Relaxed structures: Fm-3m Ag(100) on I-43d Y2C3(100)

8 cells of Ag(100) on 1 of Y2C3(100), with [010] along [001]; the film is strained by +0.7% and +0.7% in the plane and −1.0% along its normal. The learned potential PET-MAD placed the film on the substrate, for up to three pairs of terminations. DFT then relaxed up to 6 Å on each side of the interface, with the rest of the substrate held and the rest of the film rigid, and the same atoms of each slab alone.

The interface (Ag48C36Y24), relaxed in r2SCAN+rVV10:
108
Lattice="8.2206 0 0 0 8.2206 0 0 0 38.4" pbc="T T F"
C 6.581 1.657 7.221
C 5.761 6.549 7.228
C 7.739 2.022 7.563
C 4.598 6.191 7.568
C 2.058 8.212 7.606
Y 4.532 0.466 7.781
Y 7.81 7.745 7.779
C 2.07 0.006 8.903
Y 1.525 2.493 8.945
Y 2.592 5.739 8.954
C 3.798 3.622 9.181
C 0.327 4.603 9.186
C 4.071 2.39 9.532
C 0.041 5.832 9.539
C 6.172 8.219 9.706
Y 6.571 2.431 9.812
Y 5.764 5.786 9.817
C 6.162 0 11.049
Y 3.689 0.425 11.021
Y 0.424 7.795 11.024
C 0.328 2.084 11.154
C 3.777 6.13 11.182
C 1.649 2.013 11.413
C 2.455 6.271 11.412
Y 3.683 3.689 11.823
C 6.17 4.107 11.755
Y 0.426 4.521 11.822
Y 6.578 1.642 13.046
Y 5.753 6.578 13.046
C 6.165 4.11 13.098
C 4.11 0.361 13.459
C 4.11 1.694 13.459
C 0 6.527 13.459
C 0 7.86 13.459
C 2.041 4.103 13.839
Y 1.664 1.656 13.872
Y 2.449 6.554 13.856
Y 4.492 3.716 15.061
Y 7.873 4.51 15.077
C 2.07 4.088 15.213
C 6.527 1.892 15.538
C 5.838 6.358 15.514
C 4.519 6.127 15.559
C 7.837 2.093 15.693
Y 4.492 0.459 15.841
C 2.054 0.004 15.948
Y 7.792 7.792 15.947
Y 2.559 5.74 17.037
Y 1.621 2.423 17.078
C 2.159 8.207 17.307
C 0.121 5.76 17.446
C 4.048 2.576 17.526
C 5.778 0.093 17.745
C 4.461 3.81 17.689
C 7.998 4.514 17.721
Y 6.64 2.499 18.049
Y 5.824 5.828 17.981
C 6.817 0.01 18.541
Y 3.823 0.594 19.013
Y 0.687 7.558 19.135
Ag 0.379 2.091 20.769
Ag 4.249 6.168 20.801
Ag 2.337 4.106 20.933
Ag 6.427 4.143 20.929
Ag 6.404 8.206 20.958
Ag 4.449 2.2 21.265
Ag 2.327 0.026 21.445
Ag 0.253 5.983 21.378
Ag 6.52 2.065 23.043
Ag 0.174 0.014 23.108
Ag 2.333 2.152 23.139
Ag 4.398 4.182 23.119
Ag 6.346 6.156 23.055
Ag 4.483 8.217 23.113
Ag 0.271 3.995 23.16
Ag 2.374 6.081 23.152
Ag 2.334 0.003 25.057
Ag 0.277 2.018 25.132
Ag 4.411 2.055 25.101
Ag 6.44 4.107 25.101
Ag 0.259 6.16 25.093
Ag 4.396 6.186 25.131
Ag 6.445 8.219 25.131
Ag 2.337 4.106 25.153
Ag 2.334 2.053 27.119
Ag 6.444 2.053 27.119
Ag 0.279 4.109 27.119
Ag 4.389 4.109 27.119
Ag 2.334 6.164 27.119
Ag 6.444 6.164 27.119
Ag 0.279 8.219 27.119
Ag 4.389 8.219 27.119
Ag 0.275 2.051 29.149
Ag 4.385 2.051 29.149
Ag 2.33 4.107 29.149
Ag 6.44 4.107 29.149
Ag 0.275 6.162 29.149
Ag 4.385 6.162 29.149
Ag 2.33 8.217 29.149
Ag 6.44 8.217 29.149
Ag 2.329 2.053 31.136
Ag 6.44 2.053 31.136
Ag 0.274 4.108 31.136
Ag 4.385 4.108 31.136
Ag 2.329 6.163 31.136
Ag 6.44 6.163 31.136
Ag 0.274 8.218 31.136
Ag 4.385 8.218 31.136

The strained slab of Fm-3m Ag(100) alone (Ag48), relaxed in r2SCAN+rVV10:
48
Lattice="8.2206 0 0 0 8.2206 0 0 0 24" pbc="T T F"
Ag 2.336 0.003 6.991
Ag 6.447 0.003 6.991
Ag 0.281 2.058 6.991
Ag 4.391 2.058 6.991
Ag 2.336 4.113 6.991
Ag 6.447 4.113 6.991
Ag 0.281 6.168 6.991
Ag 4.391 6.168 6.991
Ag 0.281 0.002 8.983
Ag 4.392 0.002 8.983
Ag 2.337 2.057 8.983
Ag 6.447 2.057 8.983
Ag 0.281 4.112 8.983
Ag 4.392 4.112 8.983
Ag 2.337 6.168 8.983
Ag 6.447 6.168 8.983
Ag 2.338 0.002 10.988
Ag 6.448 0.002 10.988
Ag 0.282 2.057 10.988
Ag 4.393 2.057 10.988
Ag 2.338 4.112 10.988
Ag 6.448 4.112 10.988
Ag 0.282 6.167 10.988
Ag 4.393 6.167 10.988
Ag 0.283 0.002 13.01
Ag 4.394 0.002 13.01
Ag 2.339 2.057 13.01
Ag 6.449 2.057 13.01
Ag 0.283 4.112 13.01
Ag 4.394 4.112 13.01
Ag 2.339 6.167 13.01
Ag 6.449 6.167 13.01
Ag 2.335 0 15.04
Ag 6.445 0 15.04
Ag 0.28 2.055 15.04
Ag 4.39 2.055 15.04
Ag 2.335 4.11 15.04
Ag 6.445 4.11 15.04
Ag 0.28 6.165 15.04
Ag 4.39 6.165 15.04
Ag 0.279 0.001 17.027
Ag 4.389 0.001 17.027
Ag 2.334 2.057 17.027
Ag 6.444 2.057 17.027
Ag 0.279 4.112 17.027
Ag 4.389 4.112 17.027
Ag 2.334 6.167 17.027
Ag 6.444 6.167 17.027

The interface (Ag48C36Y24), relaxed in r2SCAN+rVV10:
108
Lattice="8.2206 0 0 0 8.2206 0 0 0 38.4" pbc="T T F"
C 6.604 1.637 7.135
C 7.754 2.011 7.507
C 2.134 8.033 7.558
Y 4.481 0.628 7.731
Y 7.898 7.802 7.808
C 1.969 0.031 8.845
Y 1.537 2.527 8.906
Y 2.501 5.798 8.995
C 3.807 3.763 9.084
C 0.306 4.609 9.138
C 4.079 2.503 9.398
C 8.166 5.856 9.351
C 5.821 8.176 9.497
Y 6.561 2.359 9.751
Y 5.7 5.741 9.835
C 6.178 8.147 10.819
Y 3.692 0.452 10.927
Y 0.46 7.822 10.983
C 0.32 2.101 11.136
C 3.724 6.129 11.232
C 1.655 2.048 11.345
C 2.398 6.357 11.348
C 6.151 4.168 11.668
Y 0.388 4.523 11.745
Y 3.68 3.676 11.751
Y 6.578 1.642 12.964
C 6.165 4.11 13.015
Y 5.753 6.578 12.964
C 4.11 0.361 13.377
C 4.11 1.694 13.377
C 0 6.527 13.377
C 0 7.86 13.377
C 2.055 4.11 13.738
Y 1.642 1.642 13.789
Y 2.468 6.578 13.789
Y 4.49 3.723 14.998
Y 7.846 4.505 15.002
C 2.06 4.149 15.102
C 6.531 1.919 15.431
C 5.808 6.318 15.443
C 7.854 2.083 15.528
C 4.492 6.13 15.593
Y 4.536 0.438 15.818
Y 7.797 7.779 15.793
C 2.068 8.146 15.802
Y 1.634 2.396 17.002
Y 2.475 5.759 17.004
C 2.037 8.196 17.146
C 4.09 2.478 17.31
C 0.011 5.836 17.404
C 4.387 3.722 17.633
C 7.893 4.581 17.575
C 6.066 0.026 17.862
Y 6.654 2.505 17.926
Y 5.687 5.783 17.943
Y 3.713 0.613 18.988
Y 0.33 7.807 18.982
C 6.184 0.086 19.169
C 0.47 2.129 19.245
C 1.697 1.807 19.526
Ag 3.487 6.365 20.73
Ag 5.602 4.531 21.047
Ag 1.478 4.504 21.126
Ag 5.691 0.303 21.25
Ag 7.58 2.548 21.156
Ag 3.579 2.557 21.249
Ag 1.682 0.327 21.436
Ag 7.681 6.419 21.402
Ag 3.696 0.368 23.244
Ag 7.711 0.404 23.239
Ag 5.638 2.444 23.18
Ag 3.577 4.531 23.19
Ag 1.579 6.496 23.236
Ag 5.587 6.499 23.235
Ag 1.536 2.485 23.276
Ag 7.684 4.42 23.268
Ag 1.563 0.372 25.207
Ag 5.672 0.373 25.244
Ag 3.613 2.436 25.239
Ag 7.695 2.415 25.239
Ag 5.639 4.477 25.224
Ag 3.599 6.548 25.249
Ag 7.707 6.539 25.217
Ag 1.546 4.5 25.25
Ag 3.604 0.373 27.242
Ag 7.714 0.373 27.242
Ag 1.548 2.429 27.242
Ag 5.659 2.429 27.242
Ag 3.604 4.484 27.242
Ag 7.714 4.484 27.242
Ag 1.548 6.539 27.242
Ag 5.659 6.539 27.242
Ag 1.545 0.371 29.272
Ag 5.655 0.371 29.272
Ag 3.6 2.427 29.272
Ag 7.71 2.427 29.272
Ag 1.545 4.482 29.272
Ag 5.655 4.482 29.272
Ag 3.6 6.537 29.272
Ag 7.71 6.537 29.272
Ag 3.599 0.373 31.258
Ag 7.709 0.373 31.258
Ag 1.544 2.428 31.258
Ag 5.654 2.428 31.258
Ag 3.599 4.483 31.258
Ag 7.709 4.483 31.258
Ag 1.544 6.538 31.258
Ag 5.654 6.538 31.258

The interface (Ag48C36Y24), relaxed in r2SCAN+rVV10:
108
Lattice="8.2206 0 0 0 8.2206 0 0 0 38.4" pbc="T T F"
C 2.159 0.072 7.239
Y 8.058 7.52 7.395
Y 4.555 0.436 7.641
C 2.156 8.152 8.556
Y 1.766 2.403 8.686
Y 2.536 5.712 8.74
C 4.272 2.475 8.804
C 3.942 3.758 8.815
C 0.419 4.337 8.769
C 8.18 5.581 8.848
C 6.692 0.073 9.015
Y 6.683 2.548 9.479
Y 5.734 5.907 9.549
C 6.064 0.139 10.242
Y 0.422 7.828 10.63
Y 3.635 0.373 10.727
C 0.393 2.1 10.939
C 1.728 1.899 11.04
C 3.739 6.123 10.974
C 2.384 6.237 11.068
C 6.184 4.112 11.338
Y 3.739 3.706 11.463
Y 0.423 4.541 11.453
Y 6.564 1.68 12.65
C 6.16 4.125 12.697
Y 5.752 6.553 12.718
C 4.11 0.361 13.075
C 4.11 1.694 13.075
C 0 6.527 13.075
C 0 7.86 13.075
C 2.055 4.11 13.436
Y 1.642 1.642 13.488
Y 2.468 6.578 13.488
Y 4.495 3.729 14.701
Y 7.84 4.505 14.697
C 2.057 4.124 14.796
C 6.531 1.923 15.147
C 5.803 6.288 15.156
C 7.848 2.094 15.266
C 4.476 6.147 15.272
C 2.052 0.064 15.463
Y 4.532 0.453 15.517
Y 7.797 7.78 15.523
Y 1.637 2.414 16.721
Y 2.47 5.807 16.703
C 2.074 8.211 16.796
C 4.093 2.439 17.038
C 0.014 5.799 17.038
C 4.45 3.666 17.301
C 7.887 4.569 17.3
C 6.162 0.005 17.624
Y 5.666 5.77 17.639
Y 6.672 2.489 17.676
Y 3.723 0.482 18.762
Y 0.379 7.722 18.762
C 6.193 0.101 18.931
C 0.499 2.073 18.938
C 3.62 6.162 18.909
C 1.697 1.683 19.225
C 2.398 6.4 19.237
Ag 5.98 0.62 21.028
Ag 7.979 2.74 21.004
Ag 5.959 4.636 21.039
Ag 1.789 4.792 21.038
Ag 3.901 2.667 21.133
Ag 4.009 6.686 21.202
Ag 1.851 0.568 21.294
Ag 7.898 6.664 21.383
Ag 3.946 0.574 23.138
Ag 5.964 2.61 23.101
Ag 7.97 0.615 23.166
Ag 1.836 2.701 23.15
Ag 8.007 4.6 23.177
Ag 3.873 4.666 23.166
Ag 1.851 6.73 23.211
Ag 5.886 6.718 23.237
Ag 1.842 0.59 25.148
Ag 5.943 0.579 25.186
Ag 3.897 2.611 25.158
Ag 7.998 2.607 25.182
Ag 5.944 4.649 25.154
Ag 1.831 4.681 25.195
Ag 3.878 6.741 25.202
Ag 7.992 6.729 25.158
Ag 3.89 0.562 27.189
Ag 8 0.562 27.189
Ag 1.835 2.617 27.189
Ag 5.945 2.617 27.189
Ag 3.89 4.672 27.189
Ag 8 4.672 27.189
Ag 1.835 6.727 27.189
Ag 5.945 6.727 27.189
Ag 1.831 0.56 29.22
Ag 5.941 0.56 29.22
Ag 3.886 2.615 29.22
Ag 7.996 2.615 29.22
Ag 1.831 4.67 29.22
Ag 5.941 4.67 29.22
Ag 3.886 6.725 29.22
Ag 7.996 6.725 29.22
Ag 3.885 0.561 31.206
Ag 7.996 0.561 31.206
Ag 1.83 2.616 31.206
Ag 5.941 2.616 31.206
Ag 3.885 4.672 31.206
Ag 7.996 4.672 31.206
Ag 1.83 6.727 31.206
Ag 5.941 6.727 31.206
